Relaxed crystal structures

Sc4B (I4/mmm), relaxed in r2SCAN:
{"group": "I4/mmm", "cell": {"a": 4.782, "c": 9.71}, "sites": [["Sc", "4c", 0, 0.5, 0], ["Sc", "4e", 0, 0, 0.2413], ["B", "2a", 0, 0, 0]]}

Sc4B (R-3m), relaxed in r2SCAN:
{"group": "R-3m", "cell": {"a": 3.231, "c": 67.141}, "sites": [["Sc", "6c", 0, 0, 0.0256], ["Sc", "6c", 0, 0, 0.2662], ["Sc", "6c", 0, 0, 0.1068], ["Sc", "6c", 0, 0, 0.1865], ["B", "6c", 0, 0, 0.333]]}

Sc4B (Cmcm), relaxed in r2SCAN:
{"group": "Cmcm", "cell": {"a": 3.436, "b": 36.779, "c": 3.253}, "sites": [["Sc", "4c", 0, 0.0367, 0.25], ["Sc", "4c", 0, 0.402, 0.25], ["Sc", "4c", 0, 0.1583, 0.25], ["Sc", "4c", 0, 0.2817, 0.25], ["B", "4c", 0, 0.4887, 0.25]]}

Sc4B (P-3m1), relaxed in r2SCAN:
{"group": "P-3m1", "cell": {"a": 3.319, "c": 11.328}, "sites": [["Sc", "2d", "1/3", "2/3", 0.1282], ["Sc", "2d", "2/3", "1/3", 0.3863], ["B", "1a", 0, 0, 0]]}

Sc4B (P-3m1), relaxed in r2SCAN:
{"group": "P-3m1", "cell": {"a": 3.236, "c": 22.446}, "sites": [["Sc", "2c", 0, 0, 0.0762], ["Sc", "2d", "1/3", "2/3", 0.2022], ["Sc", "2d", "2/3", "1/3", 0.3208], ["Sc", "2d", "1/3", "2/3", 0.4409], ["B", "2d", "1/3", "2/3", 0.0012]]}

Sc4B (Cmcm), relaxed in r2SCAN:
{"group": "Cmcm", "cell": {"a": 3.429, "b": 10.846, "c": 11.127}, "sites": [["Sc", "4a", 0, 0, 0], ["Sc", "8f", 0, 0.2877, 0.1225], ["Sc", "4c", 0, 0.5477, 0.25], ["B", "4c", 0, 0.8859, 0.25]]}

Sc4B (P-6m2), relaxed in r2SCAN:
{"group": "P-6m2", "cell": {"a": 3.232, "c": 89.22}, "sites": [["Sc", "1a", 0, 0, 0], ["Sc", "2g", 0, 0, 0.0391], ["Sc", "2g", 0, 0, 0.078], ["Sc", "2h", "1/3", "2/3", 0.1094], ["Sc", "2g", 0, 0, 0.1391], ["Sc", "2h", "1/3", "2/3", 0.1693], ["Sc", "2g", 0, 0, 0.1992], ["Sc", "2h", "1/3", "2/3", 0.2293], ["Sc", "2g", 0, 0, 0.2594], ["Sc", "2h", "1/3", "2/3", 0.2894], ["Sc", "2g", 0, 0, 0.3195], ["Sc", "2h", "1/3", "2/3", 0.3496], ["Sc", "2g", 0, 0, 0.3797], ["Sc", "2h", "1/3", "2/3", 0.4098], ["Sc", "2g", 0, 0, 0.4398], ["Sc", "2h", "1/3", "2/3", 0.4699], ["Sc", "1b", 0, 0, 0.5], ["B", "2h", "1/3", "2/3", 0.0196], ["B", "2i", "2/3", "1/3", 0.0196], ["B", "2h", "1/3", "2/3", 0.0591], ["B", "2i", "2/3", "1/3", 0.0589]]}
